Relaxed structures from a DFT study of an adlayer of CH3 on Si-terminated hexagonal MoSi2(10-11)

They can include metastable forms and reference structures, such as a clean host or a free molecule. Learned potentials proposed many of the starting structures, and made any amorphous part.

A slab (C9H27Mo18Si42), relaxed in rev-vdW-DF2 with the first 27 atoms held:
96
Lattice="10.3614 0 0 -1.1248 10.3002 0 0 0 22.5" pbc="T T F"
Si 4.466 0.665 6
Si 9.451 2.389 6.018
Si 7.545 4.098 6
Si 2.169 5.822 6.018
Si 0.262 7.532 6
Si 5.248 9.255 6.018
Si 1.502 1.751 6.596
Si 4.58 5.184 6.596
Si 7.659 8.617 6.596
Si 7.383 1.099 7.139
Mo 5.476 2.832 7.148
Si 0.1 4.532 7.139
Mo 8.555 6.265 7.148
Si 3.179 7.965 7.139
Mo 1.273 9.699 7.148
Mo 9.818 0.487 7.717
Mo 2.536 3.92 7.717
Mo 5.614 7.354 7.717
Si 3.408 1.566 8.296
Mo 8.417 3.292 8.287
Si 6.487 4.999 8.296
Mo 1.134 6.726 8.287
Si -0.796 8.433 8.296
Mo 4.213 10.159 8.287
Si 0.491 2.657 8.839
Si 3.57 6.09 8.839
Si 6.649 9.524 8.839
Si 1.376 0.37 9.353
Si 6.374 2.108 9.412
Si 4.466 3.792 9.383
Si 9.444 5.536 9.425
Si 7.543 7.229 9.382
Si 2.157 8.966 9.387
Si 1.477 4.895 10.034
Si 4.53 8.341 10.043
Si 8.771 1.447 10.058
Mo 2.377 2.536 10.529
Mo 5.43 5.98 10.53
Si 4.303 0.741 10.56
Si 7.419 4.178 10.562
Si 0.087 7.624 10.578
Mo 8.487 9.373 10.57
Mo 6.702 0.223 11.107
Mo 9.841 3.601 11.107
Mo 2.513 7.069 11.08
Mo 1.04 9.88 11.517
Mo 5.308 3.055 11.622
Mo 8.384 6.493 11.638
Si 6.361 8.129 11.743
Si 3.273 4.67 11.794
Si 0.193 1.173 11.866
Si 7.74 2.349 12.428
Si 0.429 5.798 12.419
Si 3.41 9.197 12.495
Si 6.396 5.05 12.597
Si 3.169 1.471 12.656
Si 4.396 6.878 12.747
Si 1.359 3.412 12.764
Si -0.729 8.582 12.798
Si 7.389 10.266 12.816
H 5.159 3.007 13.629
H 8.36 6.487 13.65
C 4.422 2.177 13.916
C 7.4 5.922 13.955
H 5.032 1.374 14.34
C 8.044 2.695 14.319
C 0.708 6.043 14.319
H 8.611 3.629 14.39
C 3.297 9.217 14.445
H 6.808 6.697 14.45
H 1.072 7.059 14.495
C 1.295 2.89 14.626
C 4.327 6.232 14.571
C 6.867 9.827 14.612
H 3.871 2.689 14.718
H 4.692 5.203 14.709
H 7.753 5.202 14.702
H 1.463 5.357 14.714
H 2.668 8.356 14.712
C -0.668 8.922 14.693
H 5.883 10.298 14.729
H 1.395 1.806 14.786
H 8.667 1.921 14.781
H 6.751 8.744 14.755
H 2.775 10.107 14.817
H 7.111 2.783 14.899
H -0.219 5.9 14.898
H 3.277 6.26 14.887
H -0.845 9.994 14.852
H 0.307 3.195 14.999
H 0.364 8.728 15.006
H 4.253 9.114 14.975
H 2.057 3.408 15.225
H 4.895 6.894 15.24
H 9.01 8.334 15.322
H 7.53 10.21 15.396

A slab (C9H27Mo18Si42), relaxed in rev-vdW-DF2 with the first 27 atoms held:
96
Lattice="10.3614 0 0 -1.1248 10.3002 0 0 0 22.5" pbc="T T F"
Si 4.466 0.665 6
Si 9.451 2.389 6.018
Si 7.545 4.098 6
Si 2.169 5.822 6.018
Si 0.262 7.532 6
Si 5.248 9.255 6.018
Si 1.502 1.751 6.596
Si 4.58 5.184 6.596
Si 7.659 8.617 6.596
Si 7.383 1.099 7.139
Mo 5.476 2.832 7.148
Si 0.1 4.532 7.139
Mo 8.555 6.265 7.148
Si 3.179 7.965 7.139
Mo 1.273 9.699 7.148
Mo 9.818 0.487 7.717
Mo 2.536 3.92 7.717
Mo 5.614 7.354 7.717
Si 3.408 1.566 8.296
Mo 8.417 3.292 8.287
Si 6.487 4.999 8.296
Mo 1.134 6.726 8.287
Si -0.796 8.433 8.296
Mo 4.213 10.159 8.287
Si 0.491 2.657 8.839
Si 3.57 6.09 8.839
Si 6.649 9.524 8.839
Si 1.388 0.36 9.378
Si 6.373 2.091 9.411
Si 4.466 3.793 9.378
Si 9.452 5.524 9.411
Si 7.545 7.226 9.378
Si 2.169 8.957 9.41
Si 8.763 1.455 10.043
Si 1.48 4.889 10.043
Si 4.559 8.322 10.043
Si 4.333 0.718 10.531
Mo 2.369 2.534 10.532
Si 7.411 4.151 10.532
Mo 5.447 5.968 10.532
Si 0.129 7.585 10.531
Mo 8.526 9.401 10.532
Mo 6.741 0.19 11.118
Mo 9.82 3.623 11.118
Mo 2.538 7.057 11.118
Mo 5.316 3.034 11.624
Mo 8.396 6.467 11.624
Mo 1.113 9.9 11.624
Si 0.203 1.231 11.794
Si 3.282 4.664 11.793
Si 6.361 8.098 11.793
Si 7.746 2.334 12.473
Si 0.463 5.767 12.473
Si 3.542 9.201 12.473
Si 3.333 1.589 12.57
Si 6.412 5.023 12.57
Si -0.87 8.455 12.57
Si 1.351 3.414 12.769
Si 4.43 6.848 12.769
Si 7.509 10.281 12.769
H 5.258 3.041 13.631
H 8.342 6.47 13.631
H 1.057 9.906 13.63
C 4.423 2.313 13.937
C 7.5 5.749 13.938
C 0.22 9.18 13.937
C 7.732 2.429 14.424
C 0.448 5.859 14.424
C 3.528 9.294 14.424
H 4.941 1.53 14.496
H 8.012 4.965 14.502
H 0.737 8.396 14.496
C 1.301 2.778 14.597
H 3.831 2.943 14.613
C 4.378 6.21 14.596
H 6.909 6.386 14.608
C 7.459 9.644 14.597
H -0.371 9.812 14.612
H 1.658 1.747 14.74
H 4.735 5.18 14.738
H 7.818 8.615 14.74
H 7.222 1.538 14.816
H 8.744 2.452 14.85
H 7.174 3.294 14.803
H -0.07 4.972 14.813
H -0.102 6.729 14.804
H 3.014 8.406 14.815
H 2.975 10.162 14.804
H 0.252 2.81 14.921
H 1.46 5.872 14.852
H 3.329 6.242 14.92
H 4.54 9.312 14.851
H 6.41 9.675 14.921
H 9.16 0.011 15.256
H 1.878 3.443 15.256
H 4.955 6.874 15.256

A slab (C10H30Mo18Si42), relaxed in rev-vdW-DF2 with the first 27 atoms held:
100
Lattice="10.3614 0 0 -1.1248 10.3002 0 0 0 22.5" pbc="T T F"
Si 4.466 0.665 6
Si 9.451 2.389 6.018
Si 7.545 4.098 6
Si 2.169 5.822 6.018
Si 0.262 7.532 6
Si 5.248 9.255 6.018
Si 1.502 1.751 6.596
Si 4.58 5.184 6.596
Si 7.659 8.617 6.596
Si 7.383 1.099 7.139
Mo 5.476 2.832 7.148
Si 0.1 4.532 7.139
Mo 8.555 6.265 7.148
Si 3.179 7.965 7.139
Mo 1.273 9.699 7.148
Mo 9.818 0.487 7.717
Mo 2.536 3.92 7.717
Mo 5.614 7.354 7.717
Si 3.408 1.566 8.296
Mo 8.417 3.292 8.287
Si 6.487 4.999 8.296
Mo 1.134 6.726 8.287
Si -0.796 8.433 8.296
Mo 4.213 10.159 8.287
Si 0.491 2.657 8.839
Si 3.57 6.09 8.839
Si 6.649 9.524 8.839
Si 1.393 0.353 9.34
Si 7.543 7.241 9.349
Si 6.35 2.102 9.417
Si 4.47 3.808 9.367
Si 9.448 5.563 9.396
Si 2.157 8.961 9.405
Si 1.46 4.922 10.039
Si 8.723 1.454 10.081
Si 4.558 8.323 10.06
Si 4.331 0.735 10.546
Mo 2.349 2.54 10.51
Mo 8.521 9.409 10.499
Si 7.387 4.203 10.575
Mo 5.413 5.956 10.6
Si 0.05 7.661 10.69
Mo 9.826 3.633 11.064
Mo 2.5 7.087 11.088
Mo 6.724 0.176 11.151
Mo 8.314 6.455 11.539
Si 0.271 1.273 11.6
Mo 5.289 3.063 11.602
Mo 1.101 9.936 11.564
Si 3.272 4.693 11.762
Si 6.4 8.036 11.833
Si 7.647 2.292 12.309
Si 0.306 5.822 12.451
Si 3.456 9.235 12.48
Si 3.313 1.572 12.596
Si 1.343 3.447 12.735
Si 6.594 5.071 12.806
Si 4.316 6.844 12.807
H 0.638 8.636 13.159
Si 6.761 9.881 13.288
Si 8.518 8.147 13.52
H 5.275 3.1 13.561
H -0.301 10.156 13.668
C -0.167 9.075 13.822
C 4.461 2.349 13.89
C 8.358 2.557 14.07
H 8.838 3.544 14.078
H 9.148 1.817 14.259
H 5.021 1.569 14.415
C 0.521 5.903 14.368
C 3.228 9.3 14.412
C 1.334 2.864 14.578
H 3.904 2.96 14.61
C 3.955 6.336 14.618
H 2.396 8.616 14.623
H 1.468 1.777 14.698
C 6.605 5.001 14.723
H 1.43 5.416 14.73
H 0.53 6.938 14.728
H 4.029 5.254 14.779
H -0.344 5.396 14.823
H 2.926 6.648 14.816
H 0.233 8.953 14.842
H 2.921 10.285 14.779
H 7.612 2.504 14.873
H 0.362 3.131 15.009
H 7.651 4.857 15.017
H 4.094 8.967 14.988
H 6.289 5.951 15.148
C 6.266 10.202 15.115
H 6.583 0.635 15.221
H 2.105 3.379 15.166
H 6 4.2 15.17
H 4.6 6.847 15.345
C 8.171 7.742 15.376
H 7.118 7.564 15.612
H 5.955 9.263 15.588
H 8.269 0.265 15.669
H 8.744 6.864 15.702
H 8.506 8.602 15.979

A slab (C10H30Mo18Si42), relaxed in rev-vdW-DF2 with the first 27 atoms held:
100
Lattice="10.3614 0 0 -1.1248 10.3002 0 0 0 22.5" pbc="T T F"
Si 4.466 0.665 6
Si 9.451 2.389 6.018
Si 7.545 4.098 6
Si 2.169 5.822 6.018
Si 0.262 7.532 6
Si 5.248 9.255 6.018
Si 1.502 1.751 6.596
Si 4.58 5.184 6.596
Si 7.659 8.617 6.596
Si 7.383 1.099 7.139
Mo 5.476 2.832 7.148
Si 0.1 4.532 7.139
Mo 8.555 6.265 7.148
Si 3.179 7.965 7.139
Mo 1.273 9.699 7.148
Mo 9.818 0.487 7.717
Mo 2.536 3.92 7.717
Mo 5.614 7.354 7.717
Si 3.408 1.566 8.296
Mo 8.417 3.292 8.287
Si 6.487 4.999 8.296
Mo 1.134 6.726 8.287
Si -0.796 8.433 8.296
Mo 4.213 10.159 8.287
Si 0.491 2.657 8.839
Si 3.57 6.09 8.839
Si 6.649 9.524 8.839
Si 1.383 0.357 9.372
Si 6.375 2.108 9.406
Si 4.469 3.793 9.37
Si 9.451 5.537 9.412
Si 7.537 7.217 9.392
Si 2.154 8.971 9.402
Si 8.775 1.434 10.014
Si 1.485 4.893 10.023
Si 4.553 8.312 10.018
Si 4.333 0.733 10.542
Mo 2.372 2.539 10.504
Si 7.408 4.194 10.572
Mo 5.421 5.936 10.574
Si 0.101 7.63 10.65
Mo 8.521 9.36 10.588
Mo 6.755 0.2 11.079
Mo 9.847 3.612 11.068
Mo 2.522 7.08 11.083
Mo 5.315 3.016 11.6
Mo 8.345 6.425 11.637
Mo 1.111 9.926 11.595
Si 0.181 1.215 11.798
Si 3.302 4.68 11.758
Si 6.317 8.101 11.773
Si 7.75 2.393 12.348
Si 0.475 5.731 12.402
Si 3.547 9.253 12.395
Si 3.304 1.609 12.576
Si 1.351 3.371 12.738
Si 6.387 5.013 12.744
Si 8.561 0.031 12.819
Si 4.342 6.898 12.795
Si 9.262 8.483 12.814
H 5.395 2.742 13.633
H 1.142 9.841 13.614
H 8.266 6.201 13.653
C 4.331 2.446 13.937
C 0.251 9.225 13.938
C 8.389 7.286 14.009
C 8.225 2.773 14.186
H 8.614 3.797 14.209
H 5.55 0.265 14.329
H 3.861 3.354 14.319
C 0.62 5.768 14.344
C 3.859 9.632 14.277
H 7.405 7.584 14.358
H 9.039 2.114 14.498
H 0.699 8.431 14.543
C 1.327 2.763 14.581
C 3.815 6.552 14.614
H -0.283 9.921 14.604
H 1.486 1.68 14.69
C 6.361 5.142 14.671
H 1.551 5.296 14.662
H 2.85 7.065 14.704
H 4.486 8.87 14.748
C 7.194 10.039 14.715
H 4.507 1.746 14.763
H -0.217 5.204 14.785
H 3.66 5.484 14.812
H 0.621 6.767 14.789
H 7.396 2.674 14.903
H 9.053 7.143 14.87
H 6.631 9.119 14.9
H 2.932 9.724 14.867
H 0.342 3.004 14.995
H 6.164 6.156 15.017
H 7.71 0.565 15.1
H 5.601 4.478 15.102
H 7.333 4.853 15.078
H 2.077 3.281 15.194
H 8.129 10.004 15.293
H 4.483 6.95 15.388

A slab (C10H30Mo18Si42), relaxed in rev-vdW-DF2 with the first 27 atoms held:
100
Lattice="10.3614 0 0 -1.1248 10.3002 0 0 0 22.5" pbc="T T F"
Si 4.466 0.665 6
Si 9.451 2.389 6.018
Si 7.545 4.098 6
Si 2.169 5.822 6.018
Si 0.262 7.532 6
Si 5.248 9.255 6.018
Si 1.502 1.751 6.596
Si 4.58 5.184 6.596
Si 7.659 8.617 6.596
Si 7.383 1.099 7.139
Mo 5.476 2.832 7.148
Si 0.1 4.532 7.139
Mo 8.555 6.265 7.148
Si 3.179 7.965 7.139
Mo 1.273 9.699 7.148
Mo 9.818 0.487 7.717
Mo 2.536 3.92 7.717
Mo 5.614 7.354 7.717
Si 3.408 1.566 8.296
Mo 8.417 3.292 8.287
Si 6.487 4.999 8.296
Mo 1.134 6.726 8.287
Si -0.796 8.433 8.296
Mo 4.213 10.159 8.287
Si 0.491 2.657 8.839
Si 3.57 6.09 8.839
Si 6.649 9.524 8.839
Si 1.393 0.353 9.339
Si 7.543 7.241 9.348
Si 6.35 2.101 9.417
Si 4.47 3.807 9.367
Si 9.448 5.563 9.396
Si 2.156 8.96 9.405
Si 1.46 4.921 10.039
Si 8.722 1.454 10.082
Si 4.558 8.322 10.059
Si 4.33 0.734 10.545
Mo 2.349 2.539 10.51
Mo 8.521 9.409 10.499
Si 7.387 4.202 10.575
Mo 5.413 5.955 10.6
Si 0.05 7.66 10.69
Mo 9.826 3.633 11.064
Mo 2.5 7.086 11.088
Mo 6.723 0.175 11.151
Mo 8.314 6.455 11.539
Si 0.271 1.273 11.598
Mo 5.29 3.062 11.603
Mo 1.101 9.935 11.563
Si 3.273 4.692 11.762
Si 6.4 8.036 11.83
Si 7.647 2.291 12.31
Si 0.306 5.822 12.45
Si 3.454 9.233 12.481
Si 3.311 1.571 12.595
Si 1.343 3.446 12.734
Si 6.598 5.066 12.807
Si 4.317 6.843 12.807
H 0.632 8.642 13.157
Si 6.751 9.876 13.29
Si 8.514 8.147 13.52
H 5.271 3.098 13.563
H -0.309 10.159 13.677
C -0.173 9.078 13.823
C 4.462 2.341 13.89
C 8.361 2.544 14.073
H 8.842 3.529 14.086
H 9.15 1.801 14.259
H 5.025 1.557 14.405
C 0.528 5.906 14.366
C 3.214 9.295 14.411
C 1.334 2.864 14.578
H 3.906 2.944 14.618
C 3.965 6.336 14.62
H 2.388 8.603 14.615
H 1.466 1.777 14.699
C 6.614 4.993 14.724
H 1.438 5.418 14.725
H 0.54 6.941 14.724
H 4.044 5.254 14.781
H -0.337 5.401 14.825
H 2.936 6.645 14.823
H 0.229 8.95 14.842
H 2.894 10.278 14.776
H 7.615 2.489 14.876
H 0.364 3.134 15.011
H 7.661 4.851 15.014
H 4.079 8.972 14.995
C 6.253 10.19 15.118
H 6.571 0.624 15.228
H 2.107 3.378 15.165
H 6.013 4.188 15.17
H 6.296 5.94 15.153
H 4.613 6.849 15.342
C 8.17 7.739 15.377
H 7.118 7.556 15.614
H 5.94 9.25 15.586
H 8.257 0.249 15.675
H 8.747 6.863 15.7
H 8.502 8.6 15.979

A slab (C12H36Mo18Si42), relaxed in rev-vdW-DF2 with the first 27 atoms held:
108
Lattice="10.3614 0 0 -1.1248 10.3002 0 0 0 22.5" pbc="T T F"
Si 4.466 0.665 6
Si 9.451 2.389 6.018
Si 7.545 4.098 6
Si 2.169 5.822 6.018
Si 0.262 7.532 6
Si 5.248 9.255 6.018
Si 1.502 1.751 6.596
Si 4.58 5.184 6.596
Si 7.659 8.617 6.596
Si 7.383 1.099 7.139
Mo 5.476 2.832 7.148
Si 0.1 4.532 7.139
Mo 8.555 6.265 7.148
Si 3.179 7.965 7.139
Mo 1.273 9.699 7.148
Mo 9.818 0.487 7.717
Mo 2.536 3.92 7.717
Mo 5.614 7.354 7.717
Si 3.408 1.566 8.296
Mo 8.417 3.292 8.287
Si 6.487 4.999 8.296
Mo 1.134 6.726 8.287
Si -0.796 8.433 8.296
Mo 4.213 10.159 8.287
Si 0.491 2.657 8.839
Si 3.57 6.09 8.839
Si 6.649 9.524 8.839
Si 1.398 0.363 9.327
Si 4.469 3.794 9.332
Si 7.539 7.256 9.342
Si 6.347 2.085 9.423
Si 9.417 5.537 9.427
Si 2.167 8.979 9.414
Si 4.553 8.347 10.04
Si 8.722 1.501 10.123
Si 1.39 4.952 10.113
Mo 2.348 2.559 10.467
Mo 5.398 5.943 10.522
Si 7.365 4.202 10.56
Si 0.057 7.633 10.585
Mo 8.458 9.43 10.619
Si 4.263 0.812 10.666
Mo 6.745 0.184 11.157
Mo 9.769 3.621 11.189
Mo 2.524 7.108 11.155
Mo 5.295 3.095 11.547
Mo 8.298 6.487 11.534
Si 0.408 1.326 11.577
Si 3.329 4.655 11.615
Mo 1.026 9.859 11.564
Si 6.359 8.06 11.776
Si 3.502 9.255 12.441
Si 7.545 2.426 12.527
Si 1.352 3.478 12.716
H 1.301 7.31 12.658
Si 6.509 5.105 12.77
Si 4.421 6.811 12.769
Si -0.896 8.451 12.828
Si 7.389 10.242 13.109
H 5.132 1.497 13.176
Si -0.435 5.491 13.167
H 4.011 2.977 13.279
H 2.097 5.748 13.372
C 1.241 6.415 13.366
Si 2.811 0.733 13.6
C 4.263 1.967 13.696
H 9.686 2.129 13.982
H 0.329 0.691 14.107
C 9.668 1.064 14.207
H 1.292 6.959 14.319
H 6.357 8.28 14.435
C 3.562 9.243 14.394
C 7.275 2.432 14.47
C 1.719 3.451 14.604
C 4.022 6.343 14.594
C 6.677 9.308 14.64
H 4.59 2.159 14.729
H 6.367 2.99 14.689
H 3.935 5.253 14.689
C 6.613 5.315 14.661
H 4.395 8.641 14.747
H 7.107 1.407 14.817
C -0.881 8.393 14.758
H 2.645 8.79 14.789
H 2.646 2.966 14.901
H 1.808 4.495 14.925
H 7.534 4.8 14.913
H 6.749 6.373 14.919
H 3.072 6.791 14.883
H 3.703 10.228 14.857
H 5.801 9.878 14.959
H 8.088 2.851 15.067
C 9.705 5.19 15.073
H 8.67 7.752 15.115
H 0.065 7.95 15.086
H 0.89 3.004 15.163
H -0.961 9.367 15.241
H 9.354 0.927 15.253
H 9.431 4.164 15.349
H 5.814 4.871 15.261
H 4.778 6.698 15.299
C 2.387 0.535 15.473
H 8.957 5.865 15.495
H 7.378 9.304 15.478
H 0.284 5.42 15.591
H 1.133 9.78 15.738
H 1.472 1.059 15.77
H 3.212 0.94 16.078

A slab (C12H36Mo18Si42), relaxed in rev-vdW-DF2 with the first 27 atoms held:
108
Lattice="10.3614 0 0 -1.1248 10.3002 0 0 0 22.5" pbc="T T F"
Si 4.466 0.665 6
Si 9.451 2.389 6.018
Si 7.545 4.098 6
Si 2.169 5.822 6.018
Si 0.262 7.532 6
Si 5.248 9.255 6.018
Si 1.502 1.751 6.596
Si 4.58 5.184 6.596
Si 7.659 8.617 6.596
Si 7.383 1.099 7.139
Mo 5.476 2.832 7.148
Si 0.1 4.532 7.139
Mo 8.555 6.265 7.148
Si 3.179 7.965 7.139
Mo 1.273 9.699 7.148
Mo 9.818 0.487 7.717
Mo 2.536 3.92 7.717
Mo 5.614 7.354 7.717
Si 3.408 1.566 8.296
Mo 8.417 3.292 8.287
Si 6.487 4.999 8.296
Mo 1.134 6.726 8.287
Si -0.796 8.433 8.296
Mo 4.213 10.159 8.287
Si 0.491 2.657 8.839
Si 3.57 6.09 8.839
Si 6.649 9.524 8.839
Si 1.407 0.363 9.308
Si 4.486 3.804 9.332
Si 7.544 7.248 9.332
Si 6.338 2.078 9.438
Si 9.437 5.53 9.385
Si 2.187 8.999 9.408
Si 1.435 4.893 10.047
Si 8.695 1.45 10.136
Si 4.579 8.361 10.1
Mo 2.366 2.547 10.464
Mo 8.521 9.411 10.461
Si 7.394 4.185 10.577
Mo 5.444 5.99 10.576
Si 0.05 7.662 10.616
Si 4.264 0.815 10.709
Mo 2.522 7.065 11.029
Mo 9.818 3.613 11.141
Mo 6.701 0.195 11.226
Si 0.334 1.301 11.535
Mo 8.334 6.419 11.54
Mo 5.291 3.123 11.565
Si 3.332 4.725 11.575
Mo 1.04 9.951 11.568
Si 6.484 8.098 11.887
Si 0.344 5.722 12.315
Si 3.388 9.225 12.402
Si 7.549 2.353 12.466
Si 6.581 5.057 12.776
Si 4.32 6.822 12.776
H 0.87 8.32 12.993
H -0.482 9.595 13.038
H 4.899 1.749 13.223
Si 0.626 3.072 13.256
Si 2.406 1.462 13.511
H 9.875 0.62 13.639
H 4.077 3.369 13.58
Si 9.041 7.403 13.619
C 0.005 8.749 13.564
Si 6.379 9.843 13.584
C 4.109 2.287 13.817
C 1.04 5.941 14.109
H 1.862 5.223 14.217
H 1.48 6.935 14.201
C 9.18 0.103 14.307
C 3.198 9.302 14.306
C 7.309 2.396 14.405
H 2.173 9.008 14.543
H 0.341 9.094 14.544
H 6.466 3.054 14.6
C 4.05 6.29 14.603
H 4.493 0.016 14.677
H 3.956 5.198 14.69
C 6.696 5.264 14.668
H 6.974 1.421 14.775
H 8.572 9.6 14.837
H 4.457 2.213 14.861
H 7.688 4.874 14.92
H 0.354 5.78 14.943
H 6.691 6.334 14.89
H 3.849 8.635 14.852
H 8.153 2.72 15.013
H 3.125 6.737 14.966
H 8.899 0.81 15.095
C 0.061 3.373 15.066
H 9.6 4.095 15.127
H 5.954 4.755 15.292
H 4.849 6.61 15.273
C 2.014 1.004 15.359
C 5.845 9.358 15.406
H 0.987 0.673 15.547
H -0.259 2.422 15.508
C 8.865 7.252 15.53
H 5.497 8.329 15.528
H 0.901 3.742 15.671
H 2.702 0.249 15.76
H 5.087 10.019 15.844
H 2.18 1.925 15.94
H 8.879 6.216 15.889
H 7.926 7.695 15.889
H -0.663 7.793 16.003
H 6.751 9.463 16.017

A slab (C12H36Mo18Si42), relaxed in rev-vdW-DF2 with the first 27 atoms held:
108
Lattice="10.3614 0 0 -1.1248 10.3002 0 0 0 22.5" pbc="T T F"
Si 4.466 0.665 6
Si 9.451 2.389 6.018
Si 7.545 4.098 6
Si 2.169 5.822 6.018
Si 0.262 7.532 6
Si 5.248 9.255 6.018
Si 1.502 1.751 6.596
Si 4.58 5.184 6.596
Si 7.659 8.617 6.596
Si 7.383 1.099 7.139
Mo 5.476 2.832 7.148
Si 0.1 4.532 7.139
Mo 8.555 6.265 7.148
Si 3.179 7.965 7.139
Mo 1.273 9.699 7.148
Mo 9.818 0.487 7.717
Mo 2.536 3.92 7.717
Mo 5.614 7.354 7.717
Si 3.408 1.566 8.296
Mo 8.417 3.292 8.287
Si 6.487 4.999 8.296
Mo 1.134 6.726 8.287
Si -0.796 8.433 8.296
Mo 4.213 10.159 8.287
Si 0.491 2.657 8.839
Si 3.57 6.09 8.839
Si 6.649 9.524 8.839
Si 7.559 7.231 9.332
Si 1.384 0.354 9.388
Si 6.317 2.152 9.404
Si 4.408 3.839 9.442
Si 9.494 5.544 9.418
Si 2.151 9.014 9.428
Si 8.767 1.467 10.015
Si 4.532 8.347 10.096
Si 1.576 4.871 10.163
Mo 2.338 2.493 10.458
Mo 5.445 6.011 10.53
Mo 8.53 9.434 10.473
Si 7.37 4.25 10.598
Si 4.267 0.808 10.717
Si 0.035 7.693 10.697
Mo 6.738 0.242 11.035
Mo 9.764 3.618 11.035
Mo 2.462 7.093 10.994
Mo 8.293 6.448 11.599
Si 6.542 8.219 11.57
Mo 5.274 3.143 11.656
Mo 1.098 9.913 11.69
Si 0.315 1.32 11.78
Si 7.695 2.436 12.327
Si 0.346 5.717 12.3
Si 3.472 9.083 12.294
Si 8.652 0.05 12.635
Si 2.722 3.575 12.568
Si 3.898 5.623 12.59
Si 6.486 5.124 12.84
H -0.411 9.547 13.13
H 0.919 8.29 13.434
H 5.815 1.084 13.459
H 4.906 2.66 13.647
Si 9.03 7.33 13.744
H 5.191 8.057 13.715
C -0.043 8.72 13.794
C 4.441 8.835 13.93
Si 3.295 0.663 13.958
C 4.99 1.573 13.986
C 7.99 2.763 14.194
C 0.588 5.492 14.216
H 4.983 9.729 14.234
H 8.587 3.682 14.257
H 1.467 4.851 14.365
H 2.749 6.713 14.449
C 3.633 6.065 14.451
C 7.493 9.908 14.499
H 0.004 1.764 14.619
H -0.277 4.938 14.6
H 7.186 8.862 14.624
H 8.574 1.982 14.674
Si 2.309 2.619 14.729
C 6.409 5.303 14.741
H 7.061 2.886 14.758
H 0.764 6.379 14.842
H 3.82 8.499 14.759
H 0.112 9.153 14.785
H 7.844 0.208 14.996
H 5.301 1.72 15.035
H 3.392 5.166 15.021
H 6.255 6.353 15.019
H 4.427 6.587 14.975
H 8.442 10.073 15.023
H 5.625 4.692 15.204
H 7.372 4.996 15.151
C 0.599 2.247 15.399
C 8.788 7.083 15.643
H 2.14 8.899 15.569
C 2.168 9.995 15.649
H 0.057 3.124 15.776
H 8.856 6.036 15.957
H 7.823 7.466 16.001
H 4.291 3.473 16.145
H 0.722 1.539 16.237
H -0.78 7.644 16.161
H 3.073 10.264 16.217
C 3.239 3.199 16.292
H 1.299 10.292 16.258
H 2.724 4.051 16.766
H 3.207 2.361 17.008

A slab (C12H36Mo18Si42), relaxed in rev-vdW-DF2 with the first 27 atoms held:
108
Lattice="10.3614 0 0 -1.1248 10.3002 0 0 0 22.5" pbc="T T F"
Si 4.466 0.665 6
Si 9.451 2.389 6.018
Si 7.545 4.098 6
Si 2.169 5.822 6.018
Si 0.262 7.532 6
Si 5.248 9.255 6.018
Si 1.502 1.751 6.596
Si 4.58 5.184 6.596
Si 7.659 8.617 6.596
Si 7.383 1.099 7.139
Mo 5.476 2.832 7.148
Si 0.1 4.532 7.139
Mo 8.555 6.265 7.148
Si 3.179 7.965 7.139
Mo 1.273 9.699 7.148
Mo 9.818 0.487 7.717
Mo 2.536 3.92 7.717
Mo 5.614 7.354 7.717
Si 3.408 1.566 8.296
Mo 8.417 3.292 8.287
Si 6.487 4.999 8.296
Mo 1.134 6.726 8.287
Si -0.796 8.433 8.296
Mo 4.213 10.159 8.287
Si 0.491 2.657 8.839
Si 3.57 6.09 8.839
Si 6.649 9.524 8.839
Si 1.394 0.367 9.322
Si 7.55 7.237 9.344
Si 6.364 2.102 9.422
Si 4.483 3.807 9.368
Si 9.441 5.555 9.399
Si 2.168 8.995 9.396
Si 1.461 4.907 10.039
Si 4.549 8.332 10.028
Si 8.743 1.46 10.086
Mo 2.379 2.551 10.488
Mo 5.432 5.98 10.501
Mo 8.508 9.412 10.498
Si 7.348 4.234 10.633
Si 0.048 7.67 10.637
Si 4.269 0.79 10.665
Mo 2.525 7.07 11.031
Mo 6.718 0.185 11.134
Mo 9.848 3.637 11.068
Mo 1.052 9.913 11.538
Si 0.344 1.312 11.64
Mo 8.348 6.492 11.566
Mo 5.292 3.056 11.665
Si 3.287 4.671 11.691
Si 6.377 8.041 11.749
Si 7.691 2.241 12.336
Si 0.363 5.864 12.315
Si 3.378 9.201 12.402
Si 4.346 6.747 12.689
Si 1.151 3.288 12.992
H 8.355 4.956 12.977
H 0.489 8.68 12.982
H 4.916 1.509 13.068
Si 6.689 9.846 13.29
Si 2.454 1.274 13.445
H 7.068 6.253 13.424
H 4.022 3.119 13.5
Si 8.472 8.217 13.472
C 4.155 2.034 13.713
Si 6.25 4.016 13.687
C 7.57 5.307 13.714
H -0.465 10.129 13.73
C -0.235 9.068 13.761
H 1.467 7.358 13.914
C 1.023 6.371 14.047
H 9.343 1.657 14.109
C 8.506 2.376 14.103
H 8.957 3.362 14.222
C 3.451 9.244 14.324
H 1.835 5.716 14.358
C 4.352 6.264 14.543
H 4.535 1.963 14.735
H 4.029 5.222 14.658
H 8.077 5.451 14.671
H 2.552 8.742 14.71
H 4.321 8.729 14.728
H 0.24 8.838 14.721
H 3.464 10.262 14.714
H 0.267 6.418 14.843
C 0.903 3.64 14.894
H 7.876 2.166 14.969
H 5.327 6.399 15.033
H 0.182 4.442 15.08
H 3.619 6.873 15.083
C 6.248 10.141 15.143
H 6.553 0.556 15.279
C 2.091 0.914 15.323
C 8.183 7.741 15.332
H 0.528 2.729 15.364
H 1.853 3.908 15.382
H 2.618 0.005 15.641
H 1.034 0.793 15.595
C 5.951 3.679 15.556
H 7.184 7.361 15.583
H 5.968 9.196 15.624
H 8.266 0.214 15.664
H 8.926 6.998 15.661
H 2.498 1.751 15.91
H 6.214 2.654 15.851
H 4.91 3.841 15.864
H 8.36 8.648 15.93
H 6.586 4.367 16.137
